Relaxed structures from a DFT study of the reaction Si-O + H2 → Si-H + H-O of one molecule with one Si-O bond in organosilicate glass (SiCOH) with one methyl group to each Si (modelled as Si22C22O33H66)

They can include metastable forms, forms that only their symmetry keeps from distorting, and reference structures, such as a clean host or a free molecule. Many lattices were held, and may come from another functional. Learned potentials proposed many of the starting structures, and made any amorphous part.

A cell of the film with the gas or its products, at a minimum along the reaction's path (22 C, 68 H, 33 O and 22 Si atoms), relaxed in r2SCAN+rVV10:
145
Lattice="11.9226 0.101 -0.072 0.0994 11.7058 -0.0318 -0.0716 -0.0326 11.9666" pbc="T T T"
O 4.593 4.73 -0.04
O 2.205 3.635 0.12
O 0.724 1.437 0.229
O 6.143 0.203 0.354
Si 4.56 0.582 0.425
O 4.41 2.185 0.469
Si 3.705 3.625 0.755
Si 10.062 10.589 0.823
O 7.016 4.6 1.041
H 2.872 8.687 1.118
O 8.446 10.627 1.061
O 10.549 0.348 1.223
H 4.401 7.792 1.159
H 2.873 6.944 1.429
Si 11.751 1.396 1.508
H 8.376 2.043 1.534
H 7.977 7.502 1.481
H 0.283 5.546 1.603
C 3.411 7.878 1.625
Si 7.264 11.609 1.579
H 10.413 8.306 1.708
H 11.919 9.229 1.65
O 11.078 2.842 1.804
O 4.05 11.646 1.755
C 10.848 9.296 1.875
C 7.816 1.482 2.288
O 9.319 4.716 2.29
Si 7.773 5.201 2.341
C 7.665 7.037 2.42
H 6.997 2.124 2.632
C 3.695 3.975 2.56
H 6.635 7.345 2.619
C 0.113 5.303 2.658
O 6.36 10.837 2.714
Si 10.742 4.107 2.759
H 3.333 4.983 2.781
H 1.363 11.437 2.804
H 4.719 3.913 2.946
H 10.735 9.535 2.938
C 0.852 0.733 3.002
H 8.489 1.311 3.136
H 3.073 3.262 3.11
H 1.064 4.968 3.083
H 11.736 6.323 3.1
Si 4.796 11.13 3.123
H 1.698 1.409 3.163
H 8.288 7.439 3.227
Si 3.556 8.253 3.428
O 7.048 4.508 3.633
O 4.063 9.796 3.632
H 0.256 0.72 3.921
H 1.157 8.61 3.916
H 5.035 1.65 4.148
O 4.703 7.283 4.084
O 10.664 3.558 4.296
C 1.986 8.07 4.388
C 4.599 0.701 4.476
H 1.705 7.015 4.472
H 3.557 0.89 4.76
H 11.418 7.587 5.141
Si 7.152 4.778 5.237
H 5.135 0.376 5.373
H 2.16 3.223 5.438
H 9.675 7.34 5.422
H 2.102 8.46 5.406
H 1.482 3.518 5.534
O 6.683 6.302 5.534
Si 5.309 7.161 5.592
H 6.268 9.406 5.588
O 8.71 4.701 5.665
Si 10.09 3.856 5.789
H 5.097 3.574 5.866
C 10.634 7.568 5.901
H 6.523 2.528 6.012
H 0.13 11.383 6.042
H 9.218 1.578 6.105
C 6.15 3.546 6.164
H 1.887 11.25 6.171
H 10.567 8.567 6.343
C 5.682 8.821 6.306
O 4.205 6.322 6.453
H 4.764 9.379 6.528
O 11.13 4.819 6.593
C 9.805 2.285 6.703
C 0.983 11.576 6.7
H 0.957 0.951 6.888
H 10.736 1.789 6.989
H 6.206 3.769 7.234
Si 10.963 6.32 7.216
H 6.272 8.727 7.222
H 3.691 1.221 7.535
H 9.244 2.493 7.621
H 2.204 4.382 7.963
Si 3.891 6.159 8.04
O 0.957 9.061 7.96
H 3.831 3.695 8.093
O 0.412 6.504 8.118
H 4.778 11.583 8.102
H 8.264 11.301 8.203
O 9.716 6.308 8.271
Si 0.815 10.644 8.28
C 4.173 0.804 8.425
C 3.186 4.512 8.428
O 2.88 7.35 8.481
H 4.941 1.512 8.753
O 5.294 6.39 8.832
Si 1.32 7.691 8.76
O 11.293 11.027 8.904
O 9.915 8.794 9.087
O 7.59 7.588 9.213
O 2.001 11.034 9.321
C 8.488 11.292 9.275
Si 9.188 7.362 9.389
H 5.183 9.511 9.419
H 6.026 3.713 9.476
H 3.065 4.414 9.513
H 8.5 0.626 9.637
Si 10.015 10.328 9.63
H 11.159 2.947 9.708
Si 2.949 0.492 9.768
H 0.203 4.329 9.786
H 7.627 10.868 9.803
Si 6.138 7.297 9.882
H 7.705 3.89 10.014
O 2.132 1.861 10.084
C 11.754 3.614 10.342
C 6.685 3.666 10.348
C 5.3 8.873 10.301
C 1.106 7.876 10.58
H 6.669 2.643 10.741
H 4.3 8.694 10.707
H 0.107 8.209 10.87
H 1.821 8.626 10.936
H 5.871 9.437 11.047
H 11.088 4.039 11.101
C 9.597 6.735 11.073
H 1.328 6.934 11.096
O 3.809 11.674 11.079
Si 1.2 2.582 11.208
O 6.372 6.405 11.225
H 10.673 6.576 11.181
O 10.285 10.239 11.231
H 9.096 5.783 11.276
Si 6.121 4.853 11.642
H 9.278 7.446 11.839

A cell of the film with the gas or its products, at a minimum along the reaction's path (22 C, 68 H, 33 O and 22 Si atoms), relaxed in r2SCAN+rVV10:
145
Lattice="11.9226 0.101 -0.072 0.0994 11.7058 -0.0318 -0.0716 -0.0326 11.9666" pbc="T T T"
O 0.778 1.319 0.203
O 2.326 3.493 0.18
O 6.31 11.748 0.165
Si 4.647 0.493 0.326
O 4.584 2.105 0.381
Si 3.868 3.533 0.712
Si 10.237 10.559 0.872
O 7.053 4.709 1.009
O 8.604 10.615 0.968
H 8.283 2.072 1.095
H 4.321 7.378 1.148
H 2.878 8.407 1.156
Si 7.374 11.575 1.416
O 10.726 0.247 1.49
Si 11.875 1.386 1.54
H 10.542 8.181 1.502
H 2.752 6.707 1.616
H 8.211 7.538 1.595
O 11.14 2.829 1.654
H 0.462 5.434 1.686
C 3.39 7.594 1.683
O 4.17 11.57 1.677
H 0.094 9.028 1.803
C 10.925 9.149 1.834
C 7.863 1.535 1.952
O 9.411 4.734 2.15
H 7.039 2.144 2.341
Si 7.869 5.221 2.309
C 3.94 3.871 2.518
C 7.808 7.05 2.486
H 6.779 7.394 2.621
O 6.525 10.842 2.612
H 8.644 1.481 2.714
Si 10.774 4.041 2.673
C 0.216 5.177 2.723
H 4.984 3.861 2.848
H 3.536 4.857 2.766
H 10.688 9.258 2.898
H 1.608 11.652 2.92
C 1.07 0.947 3.034
Si 4.944 11.021 3.017
H 1.896 1.663 3.068
H 3.391 3.122 3.098
H 1.123 4.778 3.189
H 11.861 6.198 3.173
H 8.387 7.388 3.353
Si 3.709 8.098 3.429
O 4.296 9.622 3.451
O 7.207 4.446 3.588
H 0.524 1.009 3.981
H 5.066 1.506 4.115
O 10.571 3.379 4.142
O 4.869 7.129 4.068
H 1.391 8.675 4.067
C 4.684 0.527 4.42
C 2.194 8.063 4.494
H 1.819 7.039 4.595
H 3.639 0.654 4.723
H 8.187 1.31 4.907
H 9.796 0.643 5.21
Si 7.171 4.589 5.213
H 5.254 0.199 5.296
H 10.149 6.26 5.317
H 2.4 8.432 5.505
H 6.54 9.259 5.482
C 9.067 1.385 5.554
Si 9.805 3.087 5.551
H 4.92 3.624 5.59
H 11.744 5.545 5.63
O 6.833 6.141 5.569
Si 5.487 7.059 5.579
H 11.554 7.306 5.609
O 8.65 4.218 5.777
H 6.196 2.419 5.878
C 11.07 6.366 5.896
H 0.073 11.128 5.94
C 5.929 3.473 5.986
H 1.831 11.189 6.114
C 5.88 8.75 6.194
H 4.964 9.346 6.286
O 4.338 6.307 6.459
H 8.762 1.101 6.568
H 10.822 3.203 6.615
C 0.885 11.465 6.593
H 0.738 0.852 6.689
H 5.904 3.698 7.058
H 6.385 8.721 7.163
H 3.765 1.214 7.483
H 2.174 4.368 7.74
Si 10.716 6.422 7.699
Si 3.8 6.201 7.985
O 9.689 7.654 7.95
H 3.782 3.739 8.138
O 0.7 9.068 8.099
H 4.863 11.599 8.085
O 2.693 7.371 8.206
C 3.075 4.55 8.335
O 10.013 5.092 8.338
Si 0.732 10.683 8.253
C 4.226 0.808 8.389
O 0.199 6.543 8.591
H 4.966 1.536 8.742
H 10.568 4.516 8.876
Si 1.26 7.748 8.868
O 11.279 11.279 8.886
O 5.065 6.465 8.962
H 8.777 1.319 9.124
O 7.315 7.82 9.092
O 9.048 9.813 9.243
O 2.015 11.045 9.191
Si 8.886 8.19 9.255
H 6.221 3.94 9.365
H 2.801 4.489 9.393
H 4.627 9.412 9.517
Si 2.973 0.472 9.696
H 11.318 2.943 9.723
Si 5.969 7.421 9.911
Si 10.006 10.977 9.851
O 2.164 1.838 10.048
H 7.869 4.107 9.978
H 0.356 4.347 9.95
C 8.945 0.827 10.088
C 6.843 3.849 10.261
C 11.857 3.596 10.423
C 5.095 8.952 10.393
H 7.966 0.62 10.532
H 6.825 2.804 10.589
H 9.472 1.539 10.734
C 1.455 8.043 10.672
H 9.243 6.348 10.815
C 9.498 7.413 10.815
H 2.165 8.859 10.837
H 5.798 9.679 10.813
H 10.578 7.508 10.948
O 3.802 11.636 11.019
H 0.512 8.336 11.144
H 4.312 8.772 11.132
Si 1.287 2.501 11.245
H 11.153 3.966 11.175
O 6.356 6.523 11.218
H 1.836 7.149 11.177
O 10.586 10.414 11.274
Si 6.191 4.945 11.587
H 9.001 7.874 11.674
O 4.602 4.639 11.842

A cell of the film after the reaction (22 C, 68 H, 33 O and 22 Si atoms), relaxed in r2SCAN+rVV10:
145
Lattice="11.9226 0.101 -0.072 0.0994 11.7058 -0.0318 -0.0716 -0.0326 11.9666" pbc="T T T"
O 2.37 3.468 0.232
O 6.277 11.645 0.245
O 0.716 1.385 0.274
Si 4.625 0.434 0.407
O 4.616 2.048 0.365
Si 3.923 3.483 0.72
H 8.246 2.152 0.765
Si 10.239 10.601 1.039
O 7.065 4.841 1.067
H 4.276 7.086 1.075
H 2.872 8.164 1.107
O 8.61 10.692 1.15
Si 7.389 11.712 1.466
Si 11.856 1.472 1.63
H 0.593 5.391 1.576
H 10.481 8.209 1.62
O 10.773 0.266 1.671
C 7.867 1.734 1.703
O 11.043 2.876 1.718
H 2.719 6.506 1.694
C 3.39 7.368 1.655
H 8.134 7.712 1.722
O 4.177 11.591 1.807
H 0.065 9.006 1.917
H 7.04 2.369 2.033
C 10.899 9.157 1.969
O 9.498 4.962 2.067
Si 7.94 5.346 2.327
H 8.671 1.81 2.436
C 4.073 3.768 2.53
Si 10.8 4.189 2.639
C 0.331 5.212 2.625
C 7.789 7.157 2.599
H 5.136 3.828 2.789
H 6.753 7.447 2.783
O 6.593 11.219 2.813
H 3.609 4.698 2.868
H 1.734 0.295 2.971
H 10.684 9.247 3.04
C 1.096 1.172 3.116
H 3.638 2.935 3.091
H 1.207 4.774 3.117
H 0.12 6.177 3.094
O 4.758 9.349 3.103
Si 5.002 10.94 3.074
H 1.751 2.043 3.21
Si 3.855 8.002 3.321
H 8.386 7.485 3.458
O 7.417 4.462 3.6
H 1.755 9.169 3.939
H 0.555 1.057 4.061
O 4.824 6.917 4.087
O 10.543 3.678 4.16
C 2.38 8.384 4.383
H 1.756 7.49 4.497
H 9.887 0.73 4.574
H 4.192 1.081 4.582
H 8.228 1.332 4.566
C 4.432 11.707 4.647
H 3.474 11.271 4.948
C 9.162 1.331 5.136
H 6.088 2.239 5.214
Si 7.16 4.447 5.201
H 10.064 6.528 5.194
H 4.879 3.532 5.36
H 11.689 5.864 5.441
H 2.657 8.705 5.394
H 6.455 9.074 5.446
Si 9.813 3.036 5.458
H 11.425 7.619 5.523
H 5.149 11.526 5.454
Si 5.406 6.877 5.614
C 5.879 3.212 5.668
O 6.746 5.944 5.671
C 10.992 6.642 5.766
O 8.58 4.037 5.929
H 11.851 11.373 6.006
H 8.972 0.818 6.087
C 5.844 8.566 6.201
H 1.693 11.386 6.157
H 4.948 9.172 6.374
O 4.233 6.156 6.483
H 10.791 3.032 6.562
C 0.769 11.58 6.709
H 5.87 3.077 6.755
H 0.591 0.954 6.908
H 6.422 8.523 7.127
H 9.305 4.795 7.496
H 3.851 1.172 7.634
Si 10.679 6.549 7.58
H 2.177 4.241 7.962
Si 3.785 6.104 8.044
O 9.725 7.807 7.988
O 0.796 9.059 8.008
O 9.991 5.158 8.081
H 3.826 3.658 8.255
O 2.696 7.28 8.29
Si 0.732 10.655 8.3
H 4.938 11.577 8.294
C 3.115 4.456 8.485
O 0.161 6.55 8.482
C 4.271 0.777 8.565
Si 1.234 7.722 8.833
O 5.11 6.426 8.923
H 4.977 1.518 8.958
O 11.285 11.119 9.01
H 8.846 1.276 9.132
O 7.339 7.782 9.108
O 2.023 11.005 9.23
Si 8.894 8.195 9.328
H 6.471 4.058 9.369
H 4.521 9.337 9.43
O 8.983 9.817 9.456
H 2.92 4.415 9.561
Si 2.953 0.425 9.805
H 11.282 3.151 9.774
Si 5.96 7.417 9.886
H 0.395 4.457 10.023
Si 10.008 10.959 9.992
C 9.01 0.855 10.13
O 2.13 1.788 10.127
H 8.043 4.124 10.182
C 6.978 3.909 10.328
C 5.06 8.953 10.303
H 8.029 0.712 10.595
H 6.878 2.855 10.609
C -0.026 3.604 10.564
C 1.313 8.046 10.643
H 5.756 9.725 10.641
H 9.569 1.596 10.712
H 9.433 6.234 10.678
C 9.531 7.316 10.822
H 2.165 8.7 10.856
H 10.581 7.532 11.031
H 0.419 8.558 11.013
H 4.328 8.793 11.099
O 3.726 11.555 11.148
O 6.306 6.564 11.233
H 1.442 7.115 11.207
Si 1.271 2.533 11.292
H 11.227 4.094 11.268
O 10.574 10.456 11.44
Si 6.226 4.985 11.62
H 8.94 7.591 11.701
O 4.656 4.583 11.841

A cell of the film after the gas was taken out (22 C, 66 H, 33 O and 22 Si atoms), relaxed in r2SCAN+rVV10:
143
Lattice="11.9226 0.101 -0.072 0.0994 11.7058 -0.0318 -0.0716 -0.0326 11.9666" pbc="T T T"
O 4.566 4.737 -0.032
O 2.183 3.629 0.126
O 0.728 1.413 0.225
O 6.128 0.209 0.38
Si 4.545 0.59 0.45
O 4.395 2.193 0.492
Si 3.681 3.632 0.767
Si 10.037 10.582 0.821
O 6.986 4.59 1.049
H 2.951 8.776 1.119
O 8.424 10.615 1.08
O 10.521 0.349 1.187
H 4.486 7.894 1.179
H 2.961 7.026 1.385
Si 11.744 1.368 1.496
H 8.029 7.469 1.486
H 8.374 2.026 1.565
H 0.213 5.559 1.556
C 3.484 7.959 1.619
H 11.914 9.251 1.648
Si 7.247 11.601 1.603
H 10.42 8.31 1.72
O 11.101 2.822 1.81
O 4.034 11.662 1.783
C 10.843 9.307 1.878
C 7.81 1.468 2.318
O 9.295 4.65 2.285
Si 7.763 5.176 2.344
C 7.7 7.014 2.424
C 3.664 3.999 2.569
C 0.069 5.32 2.616
H 6.678 7.35 2.619
H 6.995 2.114 2.661
Si 10.738 4.09 2.75
O 6.338 10.832 2.736
H 3.31 5.014 2.773
H 1.328 11.361 2.763
H 10.734 9.551 2.941
C 0.823 0.654 2.986
H 4.686 3.935 2.959
H 1.037 5.015 3.024
H 3.036 3.298 3.129
H 11.677 6.335 3.057
H 1.673 1.317 3.178
H 8.48 1.289 3.166
H 8.33 7.398 3.234
Si 4.782 11.156 3.154
Si 3.579 8.288 3.435
O 7.028 4.502 3.642
O 4.03 9.843 3.692
H 0.214 0.617 3.895
H 1.166 8.583 3.89
H 5.069 1.684 4.145
O 4.744 7.339 4.088
O 10.691 3.558 4.293
H 1.727 6.975 4.388
C 1.995 8.036 4.353
C 4.616 0.749 4.487
H 3.58 0.963 4.774
H 11.438 7.553 5.132
Si 7.162 4.786 5.241
H 5.151 0.425 5.386
H 9.691 7.354 5.424
H 2.088 8.385 5.389
O 6.706 6.315 5.532
O 8.728 4.704 5.639
Si 5.348 7.197 5.595
H 6.343 9.426 5.601
Si 10.104 3.855 5.781
H 5.115 3.591 5.904
C 10.658 7.562 5.896
H 9.216 1.581 6.087
H 6.542 2.548 6.058
H 0.125 11.377 6.059
C 6.17 3.568 6.196
H 1.881 11.244 6.189
H 10.622 8.566 6.33
C 5.752 8.845 6.319
O 4.228 6.371 6.447
H 4.846 9.416 6.55
O 11.136 4.813 6.601
C 9.801 2.283 6.691
C 0.978 11.572 6.717
H 0.951 0.948 6.902
H 10.726 1.782 6.985
Si 10.964 6.314 7.217
H 6.348 8.734 7.23
H 6.233 3.809 7.262
H 3.706 1.196 7.55
H 9.234 2.494 7.604
H 2.225 4.378 7.827
Si 3.891 6.169 8.025
O 0.948 9.057 7.975
H 3.847 3.703 8.075
O 0.403 6.5 8.138
H 4.797 11.571 8.138
H 8.265 11.303 8.186
O 9.704 6.307 8.257
Si 0.811 10.64 8.298
C 4.183 0.791 8.448
C 3.173 4.514 8.359
O 2.874 7.349 8.481
H 4.944 1.508 8.775
O 5.281 6.375 8.844
Si 1.316 7.687 8.771
O 11.291 11.022 8.928
O 9.901 8.79 9.07
O 7.581 7.576 9.218
O 2.001 11.028 9.335
C 8.482 11.293 9.259
H 2.975 4.415 9.432
Si 9.18 7.357 9.38
H 5.173 9.495 9.402
H 5.981 3.699 9.491
H 8.496 0.625 9.623
Si 10 10.32 9.627
H 11.144 2.916 9.715
Si 2.95 0.487 9.783
H 0.184 4.3 9.776
H 7.614 10.872 9.78
Si 6.128 7.289 9.888
H 7.666 3.885 10.009
O 2.135 1.861 10.086
C 11.739 3.59 10.342
C 5.291 8.87 10.293
C 6.65 3.659 10.355
C 1.108 7.873 10.592
H 4.293 8.696 10.704
H 6.644 2.638 10.754
H 0.11 8.208 10.883
H 1.825 8.622 10.947
H 5.865 9.443 11.03
H 11.075 4.019 11.1
C 9.603 6.73 11.061
H 1.328 6.931 11.108
O 3.797 11.677 11.105
Si 1.192 2.569 11.209
O 6.36 6.4 11.234
H 10.679 6.561 11.155
O 10.241 10.209 11.23
H 9.095 5.784 11.271
Si 6.096 4.85 11.649
H 9.301 7.447 11.829

A cell of the film with the gas or its products, at a minimum along the reaction's path (22 C, 68 H, 33 O and 22 Si atoms), relaxed in r2SCAN+rVV10:
145
Lattice="11.0894 -0.0019 -0.0105 -0.0254 12.0279 0.3979 -0.02 0.3939 12.4046" pbc="T T T"
H 0.777 1.805 0.233
Si 4.63 3.47 0.228
C 5.699 1.975 0.291
C 0.697 2.895 0.297
O 1.284 7.087 0.274
H 8.423 0.468 0.544
H 10.738 3.135 0.474
O 5.485 4.771 0.723
O 6.105 7.309 0.971
Si 6.317 8.939 1.061
H 8.477 11.781 1.132
O 3.359 3.286 1.231
H 6.06 1.797 1.309
O 3.619 6.555 1.268
H 3.933 9.496 1.314
Si 1.799 3.502 1.64
Si 5.161 6.129 1.565
Si 2.036 6.582 1.631
H 10.767 0.065 1.752
H 9.021 2.516 1.943
O 7.674 9.211 1.937
C 4.841 9.696 1.895
H 9.444 4.238 1.98
O 1.533 5.076 1.981
H 9.99 7.064 1.971
H 4.952 10.782 1.988
H 7.755 3.735 2.158
H 0.859 10.808 2.244
H 8.437 6.283 2.28
C 8.789 3.479 2.415
C 9.204 6.928 2.717
H 1.107 0.275 2.783
H 2.022 8.729 2.817
C 0.344 11.576 2.832
H 4.693 9.291 2.903
H 7.277 11.924 2.9
O 1.527 2.678 3.012
C 1.729 7.702 3.056
Si 8.478 8.548 3.186
C 5.396 5.847 3.369
H 0.685 7.719 3.378
H 5.965 0.473 3.51
H 6.421 5.574 3.641
H 9.634 6.406 3.574
O 9.661 9.551 3.621
H 4.737 5.035 3.7
H 5.137 6.744 3.942
H 2.338 7.385 3.911
C 6.843 11.886 3.901
H 6.542 10.85 4.088
Si 9.018 3.336 4.24
Si 10.514 10.796 4.213
O 7.413 8.368 4.412
Si 1.076 2.864 4.57
O 10.591 3.223 4.621
Si 8.057 0.436 4.78
H 4.282 1.31 4.829
O 8.194 2.049 4.767
H 1.986 5.134 4.844
H 3.732 11.674 4.941
O 9.511 11.839 4.944
O 8.416 4.634 5.008
C 3.943 0.392 5.324
O 1.308 1.433 5.303
O 0.466 10.218 5.326
H 3.154 3.903 5.353
C 2.093 4.18 5.371
H 10.345 7.181 5.607
H 0.001 5.613 5.958
Si 7.305 8.185 6.023
H 4.873 8.12 6.178
Si 2.415 0.746 6.282
C 10.335 6.322 6.289
H 1.688 7.848 6.341
H 5.47 9.791 6.29
H 1.819 4.327 6.421
Si 8.68 5.505 6.356
O 7.493 6.621 6.434
H 4.739 12.067 6.352
C 5.658 8.758 6.598
O 7.456 12.036 6.636
O 8.524 9.049 6.672
Si 0.891 10.102 6.889
C 1.91 8.584 7.12
H 2.977 8.818 7.077
H 10.637 6.678 7.277
O 1.739 11.425 7.32
O 2.792 1.766 7.5
O 8.556 4.517 7.643
H 5.581 8.706 7.689
O 10.659 10.05 7.828
O 9.103 1.156 7.972
H 3.519 6.237 8.017
H 1.694 8.122 8.086
Si 9.164 9.505 8.084
H 4.878 5.123 8.213
Si 7.819 12.166 8.212
H 5.983 1.645 8.302
O 0.441 2.006 8.586
C 6.365 0.718 8.745
O 8.264 10.682 8.741
C 4.189 5.779 8.755
Si 2.026 2.167 8.884
O 9.16 8.244 9.091
H 5.535 12.003 9.108
Si 10.056 1.706 9.172
O 2.31 3.73 9.225
H 4.778 6.578 9.215
Si 8.803 4.53 9.254
O 9.861 5.728 9.583
O 9.436 3.109 9.72
H 3.286 8.661 9.681
H 6.597 0.914 9.798
H 6.496 4.028 9.925
H 6.794 5.768 9.942
Si 3.187 4.856 9.995
Si 9.904 7.254 10.143
C 2.633 1.058 10.228
C 7.236 4.794 10.174
O 0.376 7.715 10.22
H 3.723 1.137 10.301
H 2.362 12.046 10.382
C 10.151 0.43 10.499
H 10.691 11.598 10.518
C 3.023 8.622 10.742
O 2.19 5.872 10.789
H 2.708 9.625 11.049
O 4.096 4.094 11.109
Si 1.699 7.392 11.103
H 2.21 1.295 11.207
H 7.398 9.617 11.247
H 5.663 9.952 11.155
H 9.134 12.092 11.179
H 7.406 4.758 11.255
H 3.922 8.362 11.31
H 10.645 0.795 11.404
H 0.945 3.715 11.729
H 8.018 7.191 11.729
C 9.1 7.338 11.785
C 6.553 10.057 11.784
H 6.753 11.13 11.886
H 6.551 2.488 12.045
H 9.287 8.296 12.28
H 5.13 1.479 12.372
H 9.51 6.55 12.424

A cell of the film with the gas or its products, at a minimum along the reaction's path (22 C, 68 H, 33 O and 22 Si atoms), relaxed in r2SCAN+rVV10:
145
Lattice="11.0894 -0.0019 -0.0105 -0.0254 12.0279 0.3979 -0.02 0.3939 12.4046" pbc="T T T"
H 0.91 1.909 0.396
O 1.278 7.005 0.445
C 0.865 2.991 0.557
O 5.612 5.019 0.551
C 5.157 10.177 0.619
H 10.963 3.22 0.946
O 6.262 7.549 0.948
H 6.381 1.999 0.993
O 3.65 3.322 1.109
H 4.237 9.795 1.072
O 3.767 6.809 1.206
H 8.158 9.457 1.305
H 5.729 10.679 1.408
Si 5.31 6.337 1.466
Si 2.167 3.522 1.743
Si 2.228 6.635 1.724
H 9.15 4.126 1.84
H 8.954 2.362 1.872
H 10.171 7.104 1.912
H 8.547 6.43 2.139
O 1.968 5.09 2.152
O 8.329 9.694 2.228
H 10.457 11.703 2.265
C 8.708 3.293 2.394
H 7.62 3.42 2.356
H 0.974 11.006 2.508
C 9.36 6.967 2.632
H 7.378 0.177 2.661
H 0.616 0.541 2.844
H 2.091 8.786 2.89
C 0.183 11.584 2.998
O 2.074 2.66 3.123
C 5.577 5.956 3.244
C 1.931 7.737 3.162
Si 8.81 8.578 3.318
H 9.734 6.337 3.444
H 4.911 5.138 3.547
H 6.604 5.653 3.471
H 0.921 7.655 3.573
H 6.072 0.795 3.698
H 5.351 6.829 3.863
H 2.642 7.497 3.961
C 6.89 12.128 4.05
O 10.081 9.234 4.088
H 6.503 11.107 4.137
Si 9.259 3.271 4.152
O 10.879 3.254 4.271
O 7.605 8.356 4.4
Si 10.632 10.713 4.478
Si 1.345 2.905 4.571
O 8.622 2.005 4.924
O 8.705 4.62 4.866
H 2.167 5.202 4.911
Si 8.159 0.454 4.964
O 9.447 11.556 5.186
O 1.422 1.529 5.438
C 2.227 4.257 5.461
H 3.824 11.826 5.49
H 4.537 1.33 5.644
H 3.288 3.996 5.559
H 10.454 7.293 5.641
O 0.712 10.453 5.58
H 0.199 5.748 5.851
C 3.978 0.445 5.968
H 4.928 7.939 6.039
Si 7.392 8.083 5.988
Si 8.891 5.463 6.241
C 10.494 6.379 6.243
H 5.498 9.614 6.213
O 7.639 6.509 6.341
H 1.839 4.403 6.473
C 5.695 8.573 6.495
Si 2.331 0.914 6.648
H 1.918 8.117 6.586
O 8.509 8.964 6.772
O 7.482 12.193 6.825
H 4.576 11.945 7.091
Si 0.926 10.256 7.178
H 10.778 6.66 7.263
C 2.049 8.812 7.423
H 3.103 9.104 7.45
O 8.808 4.399 7.473
H 5.588 8.493 7.583
O 1.566 11.654 7.724
O 2.494 2.044 7.812
H 3.104 6.075 7.793
H 4.418 4.896 7.871
O 10.613 10.002 7.951
Si 9.121 9.437 8.184
O 9.141 1.011 8.329
H 1.812 8.27 8.341
C 3.9 5.678 8.434
Si 7.812 12.124 8.41
H 4.608 6.488 8.625
H 6.031 1.628 8.683
O 8.175 10.586 8.821
C 6.362 0.628 8.983
Si 8.732 4.554 9.093
H 6.767 5.99 9.071
O 9.103 8.193 9.21
H 5.496 11.97 9.233
O 0.308 1.972 9.28
Si 1.879 2.332 9.296
H 6.313 4.301 9.3
O 9.842 5.671 9.51
Si 9.841 1.728 9.609
O 2.02 3.926 9.614
C 7.042 5.064 9.586
O 9.106 3.161 9.829
H 5.428 9.444 9.95
Si 3.147 5.042 9.986
H 2.844 9.356 10.019
H 6.584 0.654 10.055
H 6.566 8.108 10.147
Si 9.833 7.136 10.202
H 3.884 1.467 10.377
O 0.277 7.619 10.384
C 2.81 1.293 10.504
H 4.867 7.901 10.632
C 5.703 8.607 10.6
H 6.941 5.225 10.662
H 2.592 12.261 10.7
O 2.492 6.279 10.81
O 4.216 4.319 10.976
C 2.448 9.208 11.025
C 9.657 0.706 11.135
H 1.684 9.976 11.197
Si 1.63 7.576 11.264
H 8.606 0.517 11.378
H 10.124 11.763 11.411
H 2.557 1.499 11.548
H 3.252 9.371 11.741
H 6.875 2.878 11.771
H 7.95 6.796 11.777
C 9.011 7.045 11.83
H 10.108 1.211 11.995
H 5.509 1.764 11.987
H 0.942 3.881 11.989
H 7.564 9.734 12.171
Si 6.169 9.205 12.296
H 4.857 11.318 12.272
C 6.005 2.65 12.396
H 9.505 6.267 12.422
H 9.112 7.985 12.376
Si 4.825 4.058 12.46
